Relaxed crystal structures

SrRh2As2 (P21/c), relaxed in r2SCAN:
{"group": "P2_1/c", "cell": {"a": 4.226, "b": 11.393, "c": 8.435, "beta": 95.56}, "sites": [["Sr", "4e", 0.2435, 0.2455, 0.1357], ["Rh", "4e", 0.2215, 0.0077, 0.8814], ["Rh", "4e", 0.3139, 0.5113, 0.8517], ["As", "4e", 0.1819, 0.5887, 0.1131], ["As", "4e", 0.2794, 0.621, 0.6093]]}

BaIr2Sb2 (P3221), relaxed in r2SCAN:
{"group": "P3_221", "cell": {"a": 7.596, "c": 7.79}, "sites": [["Ba", "3b", 0.3943, 0, "1/6"], ["Ir", "3b", 0.8785, 0, "1/6"], ["Ir", "3a", 0.4959, 0, "2/3"], ["Sb", "6c", 0.3428, 0.2132, 0.7847]]}

SrRh2As2 (P3221), relaxed in r2SCAN:
{"group": "P3_221", "cell": {"a": 6.989, "c": 7.278}, "sites": [["Sr", "3b", 0.399, 0, "1/6"], ["Rh", "3b", 0.8743, 0, "1/6"], ["Rh", "3a", 0.4774, 0, "2/3"], ["As", "6c", 0.3385, 0.2244, 0.7909]]}

BaRh2As2 (P3221), relaxed in r2SCAN:
{"group": "P3_221", "cell": {"a": 7.116, "c": 7.407}, "sites": [["Ba", "3b", 0.4021, 0, "1/6"], ["Rh", "3b", 0.8785, 0, "1/6"], ["Rh", "3a", 0.4865, 0, "2/3"], ["As", "6c", 0.3381, 0.2141, 0.7901]]}

CaRh2As2 (P3221), relaxed in r2SCAN:
{"group": "P3_221", "cell": {"a": 6.861, "c": 7.227}, "sites": [["Ca", "3b", 0.3965, 0, "1/6"], ["Rh", "3b", 0.8716, 0, "1/6"], ["Rh", "3a", 0.4685, 0, "2/3"], ["As", "6c", 0.3387, 0.2355, 0.79]]}

SrRh2Sb2 (P3221), relaxed in PBEsol:
{"group": "P3_221", "cell": {"a": 7.408, "c": 7.554}, "sites": [["Sr", "3b", 0.4019, 0, "1/6"], ["Rh", "3b", 0.8742, 0, "1/6"], ["Rh", "3a", 0.4671, 0, "2/3"], ["Sb", "6c", 0.337, 0.2294, 0.7939]]}

SrRh2Bi2 (P3221), relaxed in PBEsol:
{"group": "P3_221", "cell": {"a": 7.647, "c": 7.705}, "sites": [["Sr", "3b", 0.3938, 0, "1/6"], ["Rh", "3b", 0.8831, 0, "1/6"], ["Rh", "3a", 0.4628, 0, "2/3"], ["Bi", "6c", 0.3398, 0.2359, 0.7893]]}

MgRh2P2 (P3221), relaxed in r2SCAN:
{"group": "P3_221", "cell": {"a": 6.367, "c": 7.126}, "sites": [["Mg", "3b", 0.3908, 0, "1/6"], ["Rh", "3b", 0.8546, 0, "1/6"], ["Rh", "3a", 0.4696, 0, "2/3"], ["P", "6c", 0.3397, 0.2469, 0.7849]]}

CaRh2As2 (P3221), relaxed in PBEsol:
{"group": "P3_221", "cell": {"a": 6.825, "c": 7.155}, "sites": [["Ca", "3b", 0.3988, 0, "1/6"], ["Rh", "3b", 0.8712, 0, "1/6"], ["Rh", "3a", 0.4629, 0, "2/3"], ["As", "6c", 0.3374, 0.2379, 0.7923]]}

SrRh2Sb2 (P4/nmm), relaxed in r2SCAN:
{"group": "P4/nmm", "origin": 2, "cell": {"a": 4.589, "c": 10.505}, "sites": [["Sr", "2c", 0.25, 0.25, 0.7509], ["Rh", "2a", 0.75, 0.25, 0], ["Rh", "2c", 0.25, 0.25, 0.3785], ["Sb", "2b", 0.75, 0.25, 0.5], ["Sb", "2c", 0.25, 0.25, 0.1277]]}

SrRh2Sb2 (P4/nmm), relaxed in PBEsol:
{"group": "P4/nmm", "origin": 2, "cell": {"a": 4.538, "c": 10.49}, "sites": [["Sr", "2c", 0.25, 0.25, 0.751], ["Rh", "2a", 0.75, 0.25, 0], ["Rh", "2c", 0.25, 0.25, 0.3763], ["Sb", "2b", 0.75, 0.25, 0.5], ["Sb", "2c", 0.25, 0.25, 0.1281]]}
